Relaxed surfaces of RbClO4 (P6222)

Miller indices refer to the conventional cell with roughly a = 7.8 Å, c = 7.3 Å. A slab's termination, or an adsorbate's site, needn't be the most stable one. Unless it was free, the lattice is the bulk crystal's, which may come from another functional.

A (10-10) slab (6 Cl, 24 O and 6 Rb atoms), relaxed in r2SCAN+rVV10 with the first 16 atoms held:
36
Lattice="7.1751 0 0 0 7.9491 0 0 0 28.1947" pbc="T T F"
O 0.352 0.834 11.698
O 2.04 7.116 11.698
Cl 1.196 0 12.53
Rb 4.783 0 12.53
O 2.04 0.834 13.361
O 0.352 7.116 13.361
O 5.135 1.684 14.834
O 4.431 6.265 14.834
O 6.823 3.124 15.665
O 2.744 4.825 15.665
Rb 2.392 1.987 15.972
Cl 5.979 1.987 15.972
Rb 0 5.962 15.972
Cl 3.588 5.962 15.972
O 6.823 0.851 16.278
O 2.744 7.098 16.278
O 4.323 2.304 7.989
O 5.244 5.645 7.989
O 2.611 0.854 8.761
O 6.955 7.096 8.761
Cl 3.459 1.984 9.095
Rb 7.032 1.986 9.128
Rb 2.535 5.963 9.128
Cl 6.108 5.965 9.095
O 2.6 3.116 9.402
O 6.967 4.834 9.402
O 4.267 1.662 10.257
O 5.299 6.287 10.257
O 5.134 2.29 17.11
O 4.433 5.659 17.11
O 2.014 3.113 18.561
O 0.378 4.836 18.561
Cl 1.196 3.975 19.403
Rb 4.783 3.975 19.378
O 0.321 3.172 20.224
O 2.071 4.777 20.224

A (21-30) slab (12 Cl, 48 O and 12 Rb atoms), relaxed in r2SCAN+rVV10 with the first 30 atoms held:
72
Lattice="7.1751 0 0 0 21.0313 0 0 0 28.3416" pbc="T T F"
O 0.352 10.207 12.04
O 2.744 1.725 12.189
O 4.431 0.093 12.503
O 2.04 11.782 12.586
O 6.823 3.333 12.746
Rb 2.392 4.507 12.829
Cl 5.979 4.507 12.829
O 6.823 5.681 12.911
O 2.04 18.262 13.071
O 4.431 8.921 13.154
O 2.744 7.289 13.468
O 0.352 19.838 13.617
O 5.135 4.421 14.002
Rb 0 8.262 14.13
Cl 3.588 8.262 14.13
Cl 1.196 18.778 14.13
Rb 4.783 18.778 14.13
O 5.135 12.104 14.257
O 0.352 17.718 14.642
O 2.744 9.236 14.791
O 4.431 7.604 15.105
O 2.04 19.294 15.188
O 6.823 10.844 15.348
Rb 2.392 12.018 15.43
Cl 5.979 12.018 15.43
O 6.823 13.192 15.513
O 2.04 4.742 15.673
O 4.431 16.432 15.756
O 2.744 14.8 16.07
O 0.352 6.318 16.219
O 4.924 14.337 8.079
Rb 0.488 14.39 9.138
O 5.737 17.666 9.187
O 3.31 13.099 9.306
Cl 4.109 14.308 9.269
O 3.208 15.453 9.277
O 0.139 19.158 10.151
Cl 6.552 17.938 10.345
Rb 2.969 18.061 10.342
O 4.967 14.352 10.441
O 2.13 10.617 10.535
O 4.476 1.464 10.587
O 0.309 16.845 10.559
O 2.784 20.85 10.817
O 0.443 12.25 10.896
Rb 0.002 0.705 11.538
Cl 3.618 0.782 11.517
Cl 1.253 11.207 11.508
Rb 4.788 11.428 11.501
O 5.694 18.085 11.507
O 5.14 4.589 11.662
O 5.133 11.934 16.604
Cl 1.204 5.262 16.747
Rb 4.797 5.257 16.701
Cl 3.582 15.779 16.729
Rb 7.168 15.769 16.724
O 5.073 19.67 16.819
O 0.362 4.213 17.269
O 2.734 16.757 17.378
O 4.419 15.128 17.715
O 2.064 5.788 17.779
O 6.712 18.328 17.895
Rb 2.307 19.511 18.009
Cl 5.893 19.527 18.014
O 6.766 20.667 18.149
O 2.013 12.25 18.247
O 0.379 13.877 18.818
O 5.02 19.414 19.158
Cl 1.196 12.785 19.327
Rb 4.784 12.791 19.301
O 0.321 11.757 19.837
O 2.072 13.27 20.366

A (11-20) slab (9 Cl, 36 O and 9 Rb atoms), relaxed in r2SCAN+rVV10 with the first 22 atoms held:
54
Lattice="7.1751 0 0 0 13.7682 0 0 0 27.8065" pbc="T T F"
O 5.135 3.136 11.907
O 2.744 6.053 11.925
O 4.431 7.715 11.925
O 2.04 10.633 11.907
Rb 0 6.884 12.758
Cl 3.588 6.884 12.758
O 2.04 3.136 13.609
O 4.431 6.053 13.592
O 2.744 7.715 13.592
O 5.135 10.633 13.609
O 0.352 4.58 14.442
O 6.823 9.189 14.442
Cl 1.196 3.442 14.745
Rb 4.783 3.442 14.745
Rb 2.392 10.326 14.745
Cl 5.979 10.326 14.745
O 0.352 2.305 15.048
O 6.823 11.464 15.048
O 4.431 0.831 15.899
O 2.04 3.748 15.882
O 5.135 10.02 15.882
O 2.744 12.937 15.899
O 4.459 0.807 7.996
O 2.716 12.961 7.996
Cl 3.588 0 8.813
Rb 0 0 8.891
O 5.159 3.792 9.645
O 2.016 9.976 9.645
O 2.766 0.856 9.66
O 4.409 12.912 9.66
O 6.834 2.324 10.462
O 0.341 11.445 10.462
Rb 2.43 3.442 10.782
Cl 5.984 3.462 10.775
Cl 1.191 10.306 10.775
Rb 4.745 10.326 10.782
O 6.845 4.58 11.115
O 0.33 9.188 11.115
Rb 0 0 16.727
Cl 3.588 0 16.731
O 2.745 0.832 17.565
O 5.093 3.806 17.563
O 2.083 9.962 17.563
O 4.43 12.936 17.565
O 6.73 2.285 18.37
O 0.445 11.483 18.37
Rb 2.325 3.424 18.692
Cl 5.911 3.44 18.711
Cl 1.264 10.328 18.711
Rb 4.85 10.345 18.692
O 6.784 4.535 19.06
O 0.391 9.234 19.06
O 5.036 3.115 19.812
O 2.139 10.654 19.812

A (11-20) slab (18 Cl, 72 O and 18 Rb atoms), relaxed in r2SCAN+rVV10 with the first 40 atoms held:
108
Lattice="7.1751 0 0 0 27.5365 0 0 0 27.8236" pbc="T T F"
Rb 0 6.884 11.925
Cl 3.588 6.884 11.925
Rb 0 20.652 11.925
Cl 3.588 20.652 11.925
O 2.04 3.136 12.775
O 4.431 6.053 12.758
O 2.744 7.715 12.758
O 5.135 10.633 12.775
O 2.04 16.904 12.775
O 4.431 19.821 12.758
O 2.744 21.483 12.758
O 5.135 24.401 12.775
O 0.352 4.58 13.609
O 6.823 9.189 13.609
O 0.352 18.348 13.609
O 6.823 22.957 13.609
Cl 1.196 3.442 13.912
Rb 4.783 3.442 13.912
Rb 2.392 10.326 13.912
Cl 5.979 10.326 13.912
Cl 1.196 17.21 13.912
Rb 4.783 17.21 13.912
Rb 2.392 24.094 13.912
Cl 5.979 24.094 13.912
O 0.352 2.305 14.215
O 6.823 11.464 14.215
O 0.352 16.073 14.215
O 6.823 25.232 14.215
O 2.04 3.748 15.048
O 5.135 10.02 15.048
O 2.04 17.517 15.048
O 5.135 23.788 15.048
O 4.431 0.831 15.066
O 2.744 12.937 15.066
O 4.431 14.599 15.066
O 2.744 26.705 15.066
Rb 0 0 15.899
Cl 3.588 0 15.899
Rb 0 13.768 15.899
Cl 3.588 13.768 15.899
Cl 3.575 27.528 7.745
O 2.66 0.914 8.588
O 4.499 26.645 8.619
Rb 7.173 27.533 8.728
O 1.963 10.01 8.825
O 5.201 17.52 8.826
O 5.681 2.843 8.907
O 1.489 24.726 8.905
O 0.246 11.399 9.695
O 6.933 16.124 9.653
O 0.029 23.093 9.838
O 7.143 4.459 9.863
Cl 1.061 10.233 9.93
Cl 6.104 17.273 9.925
Rb 2.762 3.381 9.98
Rb 4.645 10.46 10.017
Rb 2.521 17.092 10.023
Rb 4.407 24.147 9.991
Cl 6.376 3.258 10.109
O 0.186 9.08 10.097
O 6.967 18.43 10.128
Cl 0.792 24.294 10.101
O 0.098 2.198 10.531
O 7.065 25.347 10.531
O 2.745 6.046 11.093
O 4.429 7.714 11.088
O 1.849 10.414 11.14
O 5.318 17.044 11.128
O 2.746 19.823 11.086
O 4.43 21.49 11.091
O 1.764 24.029 11.143
O 5.4 3.515 11.152
O 3.645 13.131 11.374
O 3.435 14.34 11.372
O 3.645 21.29 16.449
O 3.435 20.08 16.452
O 2.745 0.838 16.73
O 5.4 3.369 16.672
O 1.764 10.392 16.68
O 4.43 12.93 16.732
O 2.746 14.598 16.738
O 5.318 17.377 16.696
O 1.849 24.007 16.683
O 4.429 26.706 16.735
O 0.098 4.687 17.292
O 7.065 9.074 17.292
Cl 6.376 3.626 17.714
Cl 0.792 10.127 17.723
O 6.967 15.99 17.696
O 0.186 25.341 17.727
Rb 2.762 3.503 17.844
Rb 4.407 10.274 17.833
Rb 2.521 17.329 17.8
Rb 4.645 23.961 17.807
Cl 6.104 17.148 17.899
Cl 1.061 24.187 17.893
O 7.143 2.425 17.96
O 0.029 11.327 17.986
O 0.246 23.022 18.129
O 6.933 18.296 18.171
O 5.681 4.041 18.917
O 1.489 9.695 18.919
O 5.201 16.9 18.998
O 1.963 24.411 18.999
Rb 7.173 6.888 19.096
O 2.66 5.97 19.235
O 4.499 7.776 19.204
Cl 3.575 6.892 20.079

A (0001) slab (12 Cl, 48 O and 12 Rb atoms), relaxed in r2SCAN+rVV10 with the first 34 atoms held:
72
Lattice="7.9491 0 0 0 13.7682 0 0 0 30.2502" pbc="T T F"
O 2.29 2.305 12.381
O 1.684 4.58 12.381
O 6.265 9.189 12.381
O 5.659 11.464 12.381
Rb 3.975 0 12.733
Rb 0 6.884 12.733
O 5.659 2.305 13.085
O 6.265 4.58 13.085
O 1.684 9.189 13.085
O 2.29 11.464 13.085
Cl 5.962 3.442 13.929
Cl 1.987 10.326 13.929
O 7.098 3.136 14.773
O 4.825 3.748 14.773
O 3.124 10.02 14.773
O 0.851 10.633 14.773
Rb 1.987 3.442 15.125
Rb 5.962 10.326 15.125
O 3.141 0.831 15.477
O 0.834 6.053 15.477
O 7.116 7.715 15.477
O 4.808 12.937 15.477
Cl 3.975 0 16.321
Cl 0 6.884 16.321
O 4.808 0.831 17.165
O 7.116 6.053 17.165
O 0.834 7.715 17.165
O 3.141 12.937 17.165
Rb 5.962 3.442 17.517
Rb 1.987 10.326 17.517
O 0.851 3.136 17.869
O 3.124 3.748 17.869
O 4.825 10.02 17.869
O 7.098 10.633 17.869
Rb 5.962 10.326 8.056
O 3.209 0.784 8.305
O 0.766 6.1 8.305
O 7.417 8.075 8.382
O 4.507 12.577 8.382
Cl 0.094 7.016 9.168
Cl 3.881 13.636 9.168
O 4.904 0.547 9.946
O 7.019 6.337 9.946
O 1.037 7.641 10.091
O 2.937 13.012 10.091
Rb 5.962 3.442 10.313
Rb 1.987 10.326 10.45
O 0.843 3.141 10.703
O 3.131 3.743 10.703
O 4.826 10.02 10.692
O 7.098 10.632 10.692
Cl 1.987 3.442 11.525
Cl 5.962 10.326 11.547
Cl 1.987 3.442 18.704
Cl 5.962 10.326 18.72
O 6.262 9.185 19.546
O 5.661 11.467 19.546
O 2.296 2.305 19.559
O 1.678 4.579 19.559
Rb 0.069 7.13 19.902
Rb 3.906 13.522 19.902
O 2.134 9.151 20.149
O 1.84 11.502 20.149
O 5.738 2.281 20.315
O 6.185 4.603 20.315
Cl 1.987 10.326 21.015
Cl 5.962 3.442 21.152
O 0.811 10.161 21.823
O 3.163 10.491 21.823
O 7.123 3.227 21.993
O 4.8 3.657 21.993
Rb 1.987 3.442 22.155

A (10-10) slab (9 Cl, 36 O and 9 Rb atoms), relaxed in r2SCAN+rVV10 with the first 22 atoms held:
54
Lattice="7.1751 0 0 0 7.9491 0 0 0 35.0788" pbc="T T F"
O 2.04 0.834 13.361
O 0.352 7.116 13.361
O 5.135 1.684 14.834
O 4.431 6.265 14.834
O 6.823 3.124 15.665
O 2.744 4.825 15.665
Rb 2.392 1.987 15.972
Cl 5.979 1.987 15.972
Rb 0 5.962 15.972
Cl 3.588 5.962 15.972
O 6.823 0.851 16.278
O 2.744 7.098 16.278
O 5.135 2.29 17.109
O 4.431 5.659 17.109
O 2.04 3.141 18.583
O 0.352 4.808 18.583
Cl 1.196 3.975 19.414
Rb 4.783 3.975 19.414
O 0.352 3.141 20.245
O 2.04 4.808 20.245
O 4.431 2.29 21.718
O 5.135 5.659 21.718
O 4.325 2.302 7.99
O 5.242 5.647 7.99
O 2.612 0.852 8.761
O 6.954 7.097 8.761
Cl 3.46 1.983 9.095
Rb 7.033 1.988 9.129
Rb 2.533 5.962 9.129
Cl 6.107 5.966 9.095
O 2.602 3.114 9.403
O 6.965 4.835 9.403
O 4.268 1.659 10.257
O 5.298 6.29 10.257
O 0.352 0.834 11.699
O 2.04 7.115 11.699
Cl 1.196 0 12.53
Rb 4.783 0 12.537
O 2.748 0.85 22.554
O 6.819 7.099 22.554
Rb 0.008 1.987 22.855
Cl 3.591 1.987 22.857
Rb 2.384 5.962 22.855
Cl 5.976 5.962 22.857
O 2.749 3.123 23.166
O 6.818 4.826 23.166
O 4.439 1.684 23.992
O 5.127 6.265 23.992
O 0.379 0.862 25.447
O 2.013 7.087 25.447
Cl 1.196 0 26.289
Rb 4.783 0 26.262
O 2.071 0.802 27.109
O 0.32 7.148 27.109
